Relaxed point defects in InBiO2F2 (P21/c)

Each is one defect in a periodic cell, named by the atoms that it adds and removes. Nearby atoms may have rearranged, and its site needn't be the most stable one. Unless it was free, the lattice is the bulk crystal's, which may come from another functional.

In in place of one O atom (Bi16F32In17O31, charge +1), loosely relaxed in r2SCAN:
96
Lattice="-1.1026 0 10.9386 -10.3281 0 -5.8417 -0.5513 -10.9762 5.4693" pbc="T T T"
F -8.199 -1.03 -3.074
O -10.076 -3.935 -2.967
Bi -6.494 -2.79 -1.699
In -9.76 -0.227 -1.697
In -9.661 -5.543 -1.575
F -7.605 -4.982 -1.529
Bi -4.054 -0.046 -1.383
O -10.593 -9.599 -0.421
F -8.52 -1.651 -0.403
F -8.516 -7.044 -0.326
O -10.538 -4.12 -0.299
O -5.443 -1.408 -0.19
O -5.398 -4.109 -0.147
F -3.012 -0.749 0.853
In -10.015 -8.048 0.998
Bi -6.838 -5.449 1.028
In -9.988 -2.566 1.093
Bi -6.79 -0.012 1.056
F -3.592 -6.062 1.222
Bi -4.293 -2.742 1.388
F -8.112 -8.972 1.466
F -8.065 -3.438 1.493
O -10.823 -9.585 2.308
F -8.824 -6.61 2.341
O -10.877 -4.104 2.382
F -8.759 -1.136 2.369
O -5.917 -6.868 2.532
O -5.829 -9.711 2.601
O -5.698 -4.156 2.612
O -5.68 -1.362 2.55
O -0.504 -1.39 2.696
F -2.572 -4.113 2.833
F -3.28 -1.892 3.665
Bi -7.177 -8.299 3.814
In -10.296 -5.666 3.758
Bi -7.075 -2.807 3.781
In -10.281 -0.13 3.751
F -3.959 -7.933 3.961
In -1.535 -8.506 4.104
Bi -4.642 -5.628 4.078
In -1.351 -2.864 4.088
Bi -4.603 -0.034 4.078
F -8.342 -4.795 4.222
F -8.519 -10.188 4.391
O -11.238 -9.769 4.99
F -9.03 -7.085 5.026
O -10.975 -4.012 5.07
F -9.04 -1.535 5.06
O -5.999 -9.611 5.345
O -6.096 -6.847 5.291
O -0.788 -6.775 5.289
O -5.939 -4.156 5.35
O -5.972 -1.413 5.261
F -2.84 -3.847 5.508
O -0.8 -1.394 5.484
F -2.823 -9.325 5.734
In -10.335 -8.352 6.263
F -3.579 -6.211 6.29
F -3.587 -0.596 6.295
Bi -7.346 -5.411 6.528
In -10.434 -2.439 6.528
Bi -7.42 -0.038 6.474
In -1.661 -5.298 6.743
In -1.629 -10.834 6.769
F -8.383 -8.78 6.821
Bi -4.904 -8.192 6.776
Bi -4.823 -2.71 6.827
F -8.453 -3.271 6.862
O -11.26 -9.597 7.707
F -10.024 -6.808 7.784
O -6.259 -6.811 8.01
O -6.255 -1.392 7.999
O -6.25 -9.611 8.072
O -1.089 -6.872 8.101
O -6.161 -4.129 8.08
F -3.157 -4.386 8.229
O -1.021 -1.394 8.183
F -3.112 -9.985 8.36
F -3.819 -1.981 8.987
F -3.844 -7.574 9.077
Bi -7.669 -8.263 9.215
In -1.9 -8.451 9.374
In -1.892 -2.859 9.464
Bi -5.16 -5.547 9.573
F -8.929 -10.224 9.654
O -6.635 -6.912 10.711
O -6.639 -9.588 10.785
O -1.261 -7.08 10.884
F -3.388 -3.666 10.919
O -1.308 -1.319 10.911
F -3.356 -9.002 11.278
In -2.025 -4.837 12.241
In -2.194 -10.845 12.26
Bi -5.71 -8.271 12.332
In -2.814 -7.208 12.694
F -3.572 -10.281 13.96

In in place of one O atom (Bi16F32In17O31, charge +3), loosely relaxed in r2SCAN:
96
Lattice="-1.1026 0 10.9386 -10.3281 0 -5.8417 -0.5513 -10.9762 5.4693" pbc="T T T"
O -10.261 -4.214 -3.115
F -8.226 -1.064 -3.111
Bi -6.517 -2.772 -1.698
In -9.754 -0.216 -1.72
In -9.673 -5.583 -1.549
F -7.645 -4.951 -1.495
Bi -4.069 -0.037 -1.374
O -10.602 -9.615 -0.39
O -10.549 -4.098 -0.367
F -8.517 -1.623 -0.407
F -8.541 -7.091 -0.339
O -5.388 -4.101 -0.177
O -5.464 -1.385 -0.188
F -3.004 -0.786 0.856
In -10.003 -8.071 1.044
Bi -6.824 -5.418 1.021
In -9.975 -2.529 1.031
Bi -4.306 -2.73 1.367
F -8.121 -8.964 1.528
F -8.076 -3.433 1.483
F -8.799 -6.534 2.241
O -10.863 -9.608 2.308
O -10.878 -4.044 2.292
F -8.776 -1.102 2.355
O -5.87 -6.842 2.538
O -5.689 -1.355 2.533
O -5.831 -9.671 2.611
O -5.694 -4.146 2.598
F -2.537 -4.273 2.661
O -0.47 -1.5 2.689
In -10.197 -5.537 3.634
F -3.289 -1.98 3.608
Bi -7.172 -8.298 3.829
Bi -7.083 -2.779 3.755
In -10.301 -0.112 3.752
In -1.376 -2.927 4.029
F -3.864 -7.914 4.073
Bi -4.655 -5.589 4.128
Bi -4.599 -0.055 4.07
F -8.292 -4.807 4.215
F -8.483 -10.209 4.328
In -1.627 -8.482 4.309
F -9.289 -7.107 4.858
O -11.219 -9.66 4.979
O -11.048 -4.096 4.992
F -9.052 -1.566 5.066
O -6.003 -9.596 5.342
O -6.084 -6.836 5.301
O -5.964 -4.146 5.341
O -6.005 -1.4 5.26
O -0.828 -6.787 5.379
F -2.849 -3.901 5.417
O -0.802 -1.365 5.418
F -2.864 -9.393 5.815
In -10.314 -8.321 6.312
F -3.577 -0.664 6.29
F -3.591 -6.196 6.352
Bi -7.351 -10.97 6.524
Bi -7.357 -5.407 6.54
In -10.491 -2.541 6.486
Bi -7.458 -0.051 6.478
In -1.681 -5.281 6.748
In -1.634 -10.904 6.798
F -8.317 -8.659 6.757
Bi -4.917 -8.192 6.795
Bi -4.854 -2.692 6.817
F -8.578 -3.357 6.905
O -11.404 -9.517 7.695
F -10.042 -6.829 7.818
O -6.267 -6.807 8.016
O -6.212 -4.111 8.038
O -6.275 -1.368 7.994
O -6.255 -9.609 8.094
O -1.062 -6.846 8.231
F -3.139 -4.343 8.204
O -1.014 -1.36 8.162
F -3.114 -10.022 8.411
F -3.82 -1.949 8.964
F -3.822 -7.555 9.086
Bi -7.646 -8.248 9.234
In -1.918 -8.428 9.395
In -1.906 -2.834 9.414
Bi -5.15 -5.519 9.516
F -8.952 -10.202 9.643
O -6.56 -6.879 10.739
O -6.638 -9.573 10.811
F -3.39 -3.694 10.869
O -1.315 -1.35 10.895
F -3.404 -9.172 11.198
O -1.553 -6.937 11.267
F -4.108 -6.067 11.81
In -2.165 -4.973 12.075
In -2.198 -10.889 12.219
Bi -5.761 -8.265 12.325
In -2.877 -7.696 12.717
F -3.63 -10.106 13.898

In in place of one O atom (Bi16F32In17O31, charge +5), loosely relaxed in r2SCAN:
96
Lattice="-1.1026 0 10.9386 -10.3281 0 -5.8417 -0.5513 -10.9762 5.4693" pbc="T T T"
O -10.232 -4.167 -3.055
F -8.235 -1.153 -3.1
Bi -6.516 -2.818 -1.721
In -9.74 -0.253 -1.695
In -9.679 -5.594 -1.527
F -7.646 -4.986 -1.476
Bi -4.077 -0.093 -1.427
F -8.557 -1.674 -0.4
O -10.519 -9.746 -0.344
F -8.453 -7.136 -0.301
O -10.591 -4.145 -0.316
O -5.422 -1.391 -0.259
O -5.395 -4.116 -0.169
F -3.012 -0.778 0.792
Bi -6.845 -5.445 0.998
Bi -6.805 -0.021 0.981
In -9.993 -2.563 1.064
In -9.932 -8.095 1.154
Bi -4.28 -2.741 1.316
F -8.083 -3.46 1.517
F -8.103 -9.016 1.573
O -10.873 -9.628 2.345
F -8.768 -6.566 2.315
O -10.917 -4.01 2.352
F -8.831 -1.153 2.36
O -5.862 -6.936 2.49
O -5.679 -1.379 2.493
O -5.859 -9.704 2.576
O -5.646 -4.186 2.603
F -2.567 -4.159 2.632
O -0.498 -1.477 2.739
F -1.226 -6.533 3.012
F -3.234 -8.137 3.377
In -10.179 -5.522 3.676
Bi -7.039 -2.813 3.73
F -3.312 -1.952 3.712
Bi -7.169 -8.312 3.83
In -10.294 -0.338 3.908
In -1.397 -2.956 4.045
Bi -4.671 -0.057 4.006
Bi -4.598 -5.544 4.081
F -8.253 -4.802 4.218
F -8.432 -10.287 4.272
In -1.387 -8.426 4.425
F -9.318 -7.05 4.977
O -11.179 -9.736 5.067
O -11.083 -4.195 5.068
F -9.04 -1.679 5.1
O -5.978 -6.885 5.246
O -5.963 -9.628 5.301
O -5.852 -4.165 5.324
O -5.992 -1.404 5.263
F -2.894 -4.018 5.381
O -0.853 -1.44 5.46
F -2.85 -9.391 5.632
O -0.665 -6.856 5.561
F -3.403 -6.44 6.183
In -10.474 -8.24 6.331
Bi -7.285 -5.432 6.484
Bi -7.499 -0.123 6.49
In -10.507 -2.634 6.569
In -1.663 -10.928 6.812
F -8.56 -8.881 6.797
Bi -4.907 -8.251 6.827
In -1.672 -5.327 6.792
Bi -4.834 -2.675 6.823
F -8.551 -3.431 6.926
F -3.765 -0.257 6.974
F -9.983 -6.937 7.92
O -6.309 -9.645 8.05
O -6.25 -6.832 7.976
O -6.157 -4.11 8.007
O -6.299 -1.401 7.977
F -3.191 -4.435 8.142
O -1.088 -1.287 8.231
F -3.161 -9.975 8.259
O -1.035 -6.843 8.316
Bi -7.766 -8.253 9.147
F -3.826 -7.557 9.124
F -3.899 -2.094 9.078
In -1.916 -8.467 9.376
F -9.076 -10.198 9.52
Bi -5.163 -5.53 9.5
In -1.961 -2.915 9.478
O -6.818 -9.615 10.716
O -6.652 -6.897 10.67
F -3.426 -9.412 10.909
F -3.415 -3.883 10.872
O -1.352 -1.48 10.975
O -1.695 -7.021 11.271
F -4.21 -6.109 11.993
In -2.239 -10.967 12.155
Bi -5.937 -8.335 12.165
In -2.18 -5.068 12.204
In -3.177 -7.907 12.434
O -1.831 -9.2 13.442

In in place of one O atom (Bi16F32In17O31, charge +4, atomic moments summing to 0.7 μB), loosely relaxed in r2SCAN:
96
Lattice="-1.1026 0 10.9386 -10.3281 0 -5.8417 -0.5513 -10.9762 5.4693" pbc="T T T"
O -10.23 -4.162 -3.061
F -8.232 -1.15 -3.108
Bi -6.519 -2.817 -1.722
In -9.739 -0.255 -1.693
In -9.687 -5.599 -1.538
F -7.653 -4.972 -1.464
Bi -4.076 -0.089 -1.429
F -8.553 -1.68 -0.405
O -10.525 -9.734 -0.338
F -8.447 -7.137 -0.311
O -10.581 -4.144 -0.317
O -5.425 -1.389 -0.257
O -5.398 -4.104 -0.166
F -3.016 -0.784 0.795
Bi -6.845 -5.432 1.003
Bi -6.807 -0.021 0.99
In -9.996 -2.563 1.063
In -9.932 -8.098 1.151
Bi -4.285 -2.742 1.326
F -8.077 -3.453 1.513
F -8.08 -9.001 1.559
F -8.77 -6.567 2.311
O -10.864 -9.632 2.352
O -10.909 -4.016 2.354
F -8.837 -1.146 2.351
O -5.869 -6.895 2.535
O -5.69 -1.377 2.498
O -5.868 -9.726 2.599
O -5.646 -4.174 2.598
F -2.569 -4.163 2.64
O -0.499 -1.476 2.736
F -1.206 -6.534 3.002
F -3.284 -8.055 3.445
In -10.191 -5.535 3.685
Bi -7.04 -2.815 3.735
F -3.316 -1.963 3.71
Bi -7.169 -8.314 3.85
In -10.31 -0.315 3.892
In -1.395 -2.959 4.044
Bi -4.669 -0.05 4.018
Bi -4.602 -5.565 4.069
F -8.257 -4.811 4.216
F -8.417 -10.298 4.266
In -1.409 -8.415 4.424
F -9.316 -7.062 4.976
O -11.161 -9.74 5.079
O -11.085 -4.194 5.068
F -9.047 -1.661 5.091
O -5.958 -9.629 5.308
O -5.982 -6.896 5.266
O -5.865 -4.177 5.32
O -5.99 -1.423 5.266
F -2.886 -4.007 5.398
O -0.853 -1.442 5.456
F -2.858 -9.405 5.625
O -0.665 -6.854 5.564
F -3.407 -6.432 6.19
In -10.479 -8.243 6.352
Bi -7.291 -5.441 6.491
Bi -7.487 -0.128 6.484
In -10.51 -2.631 6.562
In -1.662 -10.925 6.811
F -8.532 -8.857 6.786
Bi -4.896 -8.251 6.831
In -1.667 -5.327 6.792
Bi -4.832 -2.685 6.818
F -8.547 -3.426 6.913
F -3.778 -0.294 6.942
F -9.944 -6.907 7.904
O -6.297 -9.645 8.039
O -6.247 -6.836 7.983
O -6.162 -4.12 8.01
O -6.297 -1.41 7.975
F -3.187 -4.44 8.149
F -3.162 -9.97 8.232
O -1.097 -1.296 8.224
O -1.038 -6.849 8.316
Bi -7.752 -8.259 9.144
F -3.83 -7.557 9.118
F -3.906 -2.102 9.073
In -1.912 -8.474 9.382
F -9.076 -10.194 9.514
Bi -5.162 -5.535 9.515
In -1.96 -2.916 9.477
O -6.785 -9.644 10.693
O -6.655 -6.879 10.664
F -3.416 -9.468 10.851
F -3.413 -3.864 10.88
O -1.354 -1.472 10.968
O -1.699 -7.027 11.275
F -4.224 -6.087 11.982
In -2.245 -10.967 12.152
Bi -5.943 -8.323 12.183
In -2.185 -5.077 12.203
In -3.193 -7.929 12.418
O -1.824 -9.208 13.461
